Relaxed structures: I4/mmm Ba2SnO4(001) on F-43m CdTe(100)

5 cells of Ba2SnO4(001) on 4 of CdTe(100), with [120] along [01-1]; the film is strained by −0.4% and −0.4% in the plane and +0.5% along its normal. The learned potential PET-MAD placed the film on the substrate, for up to three pairs of terminations. DFT then relaxed up to 6 Å on each side of the interface, with the rest of the substrate held and the rest of the film rigid, and the same atoms of each slab alone.

The interface (30 Ba, 28 Cd, 60 O, 15 Sn and 28 Te atoms), relaxed in r2SCAN+rVV10:
161
Lattice="0 9.2304 0 -9.2304 0 0 0 0 53.76" pbc="T T F"
Cd -6.926 2.304 6.738
Cd -2.311 6.919 6.738
Te -4.296 2.308 6.769
Te -0.323 2.311 6.774
Te -8.912 6.923 6.769
Te -4.938 6.926 6.774
Cd 0 0.001 8.45
Cd -4.615 4.616 8.45
Cd -4.615 0.003 8.453
Cd 0 4.618 8.453
Te -6.925 0.015 10.1
Te -6.922 4.602 10.1
Te -2.309 4.63 10.1
Te -2.307 9.217 10.1
Cd -6.923 2.308 11.725
Cd -2.308 2.308 11.725
Cd -6.923 6.923 11.725
Cd -2.308 6.923 11.725
Te -4.615 2.308 13.357
Te 0 2.308 13.357
Te -4.615 6.923 13.357
Te 0 6.923 13.357
Cd -4.615 0 14.988
Cd 0 0 14.988
Cd -4.615 4.615 14.988
Cd 0 4.615 14.988
Te -6.923 0 16.62
Te -2.308 0 16.62
Te -6.923 4.615 16.62
Te -2.308 4.615 16.62
Cd -6.923 2.308 18.252
Cd -2.308 2.308 18.252
Cd -6.923 6.923 18.252
Cd -2.308 6.923 18.252
Te -4.615 2.308 19.884
Te 0 2.308 19.884
Te -4.615 6.923 19.884
Te 0 6.923 19.884
Cd -4.615 0 21.515
Cd 0 0 21.515
Cd -4.615 4.615 21.515
Cd 0 4.615 21.515
Te -2.314 0.042 23.085
Te -2.3 4.53 23.085
Te -6.921 0.053 23.185
Te -6.922 4.566 23.19
Cd -2.35 6.898 24.545
Cd -6.949 6.93 24.745
Cd -2.277 2.286 24.791
Cd -6.877 2.306 24.944
Te -4.564 6.511 26.272
Te -0.123 7.308 26.267
Te -4.472 2.226 26.574
Te -0.062 2.333 26.558
Cd -0.865 4.893 27.339
Cd -3.656 8.88 27.339
O -1.346 4.96 29.482
O -3.163 8.774 29.479
Ba -6.075 0.458 29.706
O -8.627 1.298 29.726
Ba -2.251 2.247 29.659
O -5.127 3.198 29.726
Ba -7.675 4.039 29.702
Ba -4.211 5.867 29.686
O -6.879 6.858 29.679
Ba -0.308 7.857 29.696
O -2.259 6.863 31.522
O -1.362 0.402 31.627
O -4.103 1.299 31.644
O -0.415 3.195 31.645
O -3.154 4.091 31.621
Sn -1.334 5.024 31.626
O -8.74 5.93 31.641
O -5.008 7.794 31.628
Sn -3.184 8.702 31.623
Sn -8.729 1.334 31.726
Sn -5.018 3.16 31.724
Sn -6.874 6.862 31.691
O -6.874 2.247 31.806
O -5.948 5.018 31.762
O -7.797 8.707 31.762
Ba -5.928 0.377 33.627
Ba -2.259 2.248 33.614
Ba -7.817 4.116 33.627
Ba -4.08 5.947 33.613
Ba -0.437 7.778 33.615
O -1.359 5.061 33.714
O -3.164 8.662 33.712
O -8.805 1.339 33.775
O -4.941 3.155 33.773
O -6.871 6.864 33.757
O -5.952 0.4 36.255
O -2.259 2.246 36.255
O -7.798 4.092 36.255
O -4.105 5.938 36.255
O -0.413 7.785 36.255
Ba -8.719 1.324 36.374
Ba -5.027 3.17 36.374
Ba -1.335 5.016 36.374
Ba -6.873 6.862 36.374
Ba -3.181 8.709 36.374
Sn -5.951 0.401 38.332
O -1.335 0.401 38.331
O -4.105 1.324 38.332
O -6.873 2.247 38.331
Sn -2.259 2.247 38.332
O -0.413 3.17 38.332
Sn -7.798 4.093 38.332
O -3.181 4.093 38.331
O -5.952 5.016 38.332
O -8.72 5.94 38.331
Sn -4.105 5.939 38.332
O -2.259 6.862 38.332
O -5.027 7.786 38.331
Sn -0.413 7.785 38.332
O -7.798 8.709 38.332
Ba -8.72 1.324 40.289
Ba -5.028 3.17 40.289
Ba -1.335 5.016 40.289
Ba -6.874 6.862 40.289
Ba -3.182 8.709 40.289
O -5.952 0.4 40.41
O -2.26 2.246 40.41
O -7.798 4.093 40.41
O -4.106 5.939 40.41
O -0.414 7.785 40.41
O -8.721 1.326 42.915
O -5.029 3.172 42.915
O -1.337 5.018 42.915
O -6.875 6.864 42.915
O -3.183 8.71 42.915
Ba -5.953 0.4 43.037
Ba -2.261 2.246 43.037
Ba -7.799 4.092 43.037
Ba -4.107 5.938 43.037
Ba -0.415 7.784 43.037
O -1.338 0.401 44.988
Sn -8.722 1.324 44.99
O -4.107 1.324 44.987
O -6.876 2.247 44.988
Sn -5.03 3.17 44.99
O -0.415 3.17 44.987
O -3.184 4.093 44.988
O -5.953 5.016 44.987
Sn -1.337 5.016 44.99
O -8.722 5.939 44.988
Sn -6.876 6.862 44.99
O -2.261 6.862 44.987
O -5.03 7.785 44.988
O -7.799 8.708 44.987
Sn -3.184 8.708 44.99
Ba -5.949 0.399 46.94
Ba -2.257 2.245 46.94
Ba -7.795 4.091 46.94
Ba -4.103 5.937 46.94
Ba -0.411 7.783 46.94
O -8.724 1.323 47.034
O -5.032 3.169 47.034
O -1.34 5.015 47.034
O -6.878 6.861 47.034
O -3.186 8.707 47.034

The strained slab of I4/mmm Ba2SnO4(001) alone (30 Ba, 60 O and 15 Sn atoms), relaxed in r2SCAN+rVV10:
105
Lattice="0 9.2304 0 -9.2304 0 0 0 0 30.72" pbc="T T F"
O -8.72 1.32 6.652
O -5.027 3.165 6.652
O -1.336 5.012 6.652
O -6.875 6.859 6.652
O -3.183 8.704 6.652
Ba -5.948 0.398 6.76
Ba -2.257 2.243 6.76
Ba -7.795 4.089 6.76
Ba -4.102 5.937 6.76
Ba -0.409 7.782 6.76
O -1.335 0.397 8.7
Sn -8.719 1.321 8.697
O -4.104 1.321 8.701
O -6.873 2.244 8.7
Sn -5.027 3.167 8.697
O -0.412 3.167 8.699
O -3.181 4.09 8.7
O -5.95 5.013 8.698
Sn -1.335 5.013 8.696
O -8.719 5.936 8.699
Sn -6.873 6.859 8.696
O -2.258 6.859 8.7
O -5.027 7.782 8.7
O -7.796 8.705 8.701
Sn -3.181 8.705 8.697
Ba -5.95 0.398 10.657
Ba -2.257 2.244 10.658
Ba -7.796 4.09 10.657
Ba -4.104 5.937 10.657
Ba -0.411 7.782 10.657
O -8.719 1.321 10.771
O -5.028 3.167 10.771
O -1.335 5.013 10.771
O -6.873 6.858 10.771
O -3.181 8.704 10.771
O -5.95 0.398 13.283
O -2.258 2.244 13.283
O -7.796 4.09 13.283
O -4.104 5.936 13.283
O -0.412 7.782 13.283
Ba -8.718 1.322 13.402
Ba -5.026 3.168 13.402
Ba -1.334 5.014 13.402
Ba -6.872 6.86 13.402
Ba -3.18 8.706 13.402
Sn -5.95 0.399 15.36
O -1.334 0.399 15.359
O -4.104 1.322 15.36
O -6.872 2.245 15.359
Sn -2.258 2.245 15.36
O -0.412 3.168 15.36
Sn -7.796 4.091 15.36
O -3.18 4.091 15.359
O -5.95 5.014 15.36
O -8.718 5.937 15.359
Sn -4.104 5.937 15.36
O -2.258 6.86 15.36
O -5.026 7.783 15.359
Sn -0.412 7.783 15.36
O -7.796 8.706 15.36
Ba -8.718 1.322 17.317
Ba -5.026 3.168 17.317
Ba -1.334 5.014 17.317
Ba -6.872 6.86 17.317
Ba -3.18 8.706 17.317
O -5.951 0.398 17.438
O -2.259 2.244 17.438
O -7.797 4.09 17.438
O -4.105 5.936 17.438
O -0.412 7.782 17.438
O -8.72 1.324 19.943
O -5.028 3.17 19.943
O -1.335 5.016 19.943
O -6.874 6.862 19.943
O -3.182 8.708 19.943
Ba -5.952 0.398 20.065
Ba -2.259 2.244 20.065
Ba -7.798 4.09 20.065
Ba -4.106 5.936 20.065
Ba -0.413 7.782 20.065
O -1.336 0.399 22.016
Sn -8.72 1.322 22.018
O -4.105 1.322 22.016
O -6.874 2.245 22.016
Sn -5.028 3.168 22.018
O -0.413 3.168 22.016
O -3.182 4.091 22.016
O -5.951 5.014 22.016
Sn -1.336 5.014 22.018
O -8.72 5.937 22.016
Sn -6.874 6.86 22.018
O -2.259 6.86 22.016
O -5.028 7.783 22.016
O -7.797 8.706 22.016
Sn -3.182 8.706 22.018
Ba -5.948 0.397 23.968
Ba -2.255 2.243 23.968
Ba -7.794 4.089 23.968
Ba -4.101 5.935 23.968
Ba -0.409 7.781 23.968
O -8.723 1.321 24.062
O -5.03 3.167 24.062
O -1.338 5.013 24.062
O -6.877 6.859 24.062
O -3.184 8.705 24.062

The interface (30 Ba, 28 Cd, 60 O, 15 Sn and 28 Te atoms), relaxed in r2SCAN+rVV10:
161
Lattice="0 9.2304 0 -9.2304 0 0 0 0 57.6" pbc="T T F"
Te -0.024 2.299 7.027
Te -4.64 6.915 7.027
Cd -9.229 0.595 9.098
Cd -9.217 4.02 9.088
Cd -4.614 5.21 9.098
Cd -4.602 8.635 9.088
Te -6.919 0.006 10.612
Te -2.306 0.007 10.623
Te -6.921 4.622 10.623
Te -2.304 4.622 10.612
Cd -6.899 2.311 12.267
Cd -2.329 2.32 12.269
Cd -6.945 6.935 12.269
Cd -2.283 6.926 12.267
Te -4.615 2.308 13.889
Te 0 2.308 13.889
Te -4.615 6.923 13.889
Te 0 6.923 13.889
Cd -4.615 0 15.521
Cd 0 0 15.521
Cd -4.615 4.615 15.521
Cd 0 4.615 15.521
Te -6.923 0 17.153
Te -2.308 0 17.153
Te -6.923 4.615 17.153
Te -2.308 4.615 17.153
Cd -6.923 2.308 18.785
Cd -2.308 2.308 18.785
Cd -6.923 6.923 18.785
Cd -2.308 6.923 18.785
Te -4.615 2.308 20.416
Te 0 2.308 20.416
Te -4.615 6.923 20.416
Te 0 6.923 20.416
Cd -4.615 0 22.048
Cd 0 0 22.048
Cd -4.615 4.615 22.048
Cd 0 4.615 22.048
Te -6.923 0 23.68
Te -2.308 0 23.68
Te -6.923 4.615 23.68
Te -2.308 4.615 23.68
Cd -6.885 2.338 25.345
Cd -2.343 2.277 25.345
Cd -6.87 6.9 25.282
Cd -2.358 6.946 25.281
Te 0.001 6.928 26.806
Te -4.613 6.913 26.948
Te -9.227 2.301 27.007
Te -4.614 2.299 27.103
Cd -0.674 4.681 28.371
Cd -8.533 9.162 28.39
Cd -3.751 4.659 28.479
Cd -5.474 9.165 28.482
Te -2.113 5.38 30.594
Te -7.097 8.424 30.608
O -1.792 6.033 33.121
O -7.368 7.753 33.116
O -3.623 0.454 33.153
Ba -6.418 1.439 33.235
O -9.197 2.282 33.164
Ba -2.741 3.125 33.234
O -5.538 4.106 33.153
Ba -8.267 5.02 33.197
Ba -4.58 6.896 33.196
Ba -0.899 8.77 33.197
O -5.512 8.737 35.15
O -8.266 0.426 35.17
Sn -3.661 0.425 35.188
O -1.807 1.343 35.219
Sn -9.196 2.28 35.192
O -4.58 2.28 35.216
O -7.355 3.217 35.219
Sn -5.501 4.136 35.188
O -0.895 4.134 35.175
O -3.65 5.054 35.152
O -6.425 5.983 35.176
Sn -1.81 5.973 35.188
O -9.195 6.896 35.17
Sn -7.352 7.818 35.187
O -2.737 7.808 35.178
Ba -6.426 1.355 37.138
Ba -2.735 3.205 37.138
Ba -8.272 5.051 37.136
Ba -4.581 6.895 37.136
Ba -0.889 8.739 37.136
O -3.675 0.409 37.259
O -9.195 2.278 37.262
O -5.487 4.152 37.259
O -1.811 5.971 37.259
O -7.35 7.821 37.258
O -6.428 1.356 39.769
O -2.736 3.202 39.769
O -8.274 5.048 39.769
O -4.582 6.894 39.769
O -0.889 8.74 39.769
Ba -3.657 0.434 39.888
Ba -9.196 2.28 39.888
Ba -5.504 4.126 39.888
Ba -1.811 5.972 39.888
Ba -7.35 7.818 39.888
O -8.274 0.434 41.846
Sn -6.428 1.357 41.846
O -1.812 1.357 41.845
O -4.582 2.28 41.846
O -7.35 3.203 41.845
Sn -2.736 3.203 41.846
O -0.889 4.126 41.846
Sn -8.274 5.049 41.846
O -3.658 5.049 41.845
O -6.428 5.972 41.846
O -9.196 6.895 41.845
Sn -4.582 6.895 41.846
O -2.736 7.818 41.846
O -5.504 8.742 41.845
Sn -0.889 8.741 41.846
Ba -3.658 0.434 43.803
Ba -9.196 2.28 43.803
Ba -5.504 4.126 43.803
Ba -1.812 5.972 43.803
Ba -7.35 7.818 43.803
O -6.429 1.356 43.924
O -2.736 3.202 43.924
O -8.275 5.048 43.924
O -4.582 6.894 43.924
O -0.89 8.741 43.924
O -3.659 0.436 46.429
O -9.198 2.282 46.429
O -5.505 4.128 46.429
O -1.813 5.974 46.429
O -7.352 7.82 46.429
Ba -6.43 1.356 46.551
Ba -2.737 3.202 46.551
Ba -8.276 5.048 46.551
Ba -4.583 6.894 46.551
Ba -0.891 8.74 46.551
O -8.275 0.433 48.501
Sn -3.66 0.433 48.504
O -1.814 1.357 48.502
Sn -9.198 2.28 48.504
O -4.583 2.28 48.501
O -7.352 3.203 48.502
Sn -5.506 4.126 48.504
O -0.891 4.126 48.501
O -3.66 5.049 48.502
O -6.429 5.972 48.501
Sn -1.814 5.972 48.504
O -9.198 6.895 48.502
Sn -7.352 7.818 48.504
O -2.737 7.818 48.501
O -5.506 8.741 48.502
O -3.662 0.433 50.547
Ba -6.425 1.355 50.453
O -9.2 2.279 50.547
Ba -2.733 3.201 50.453
O -5.508 4.125 50.547
Ba -8.271 5.047 50.453
O -1.816 5.971 50.547
Ba -4.579 6.893 50.453
O -7.354 7.817 50.547
Ba -0.887 8.739 50.453
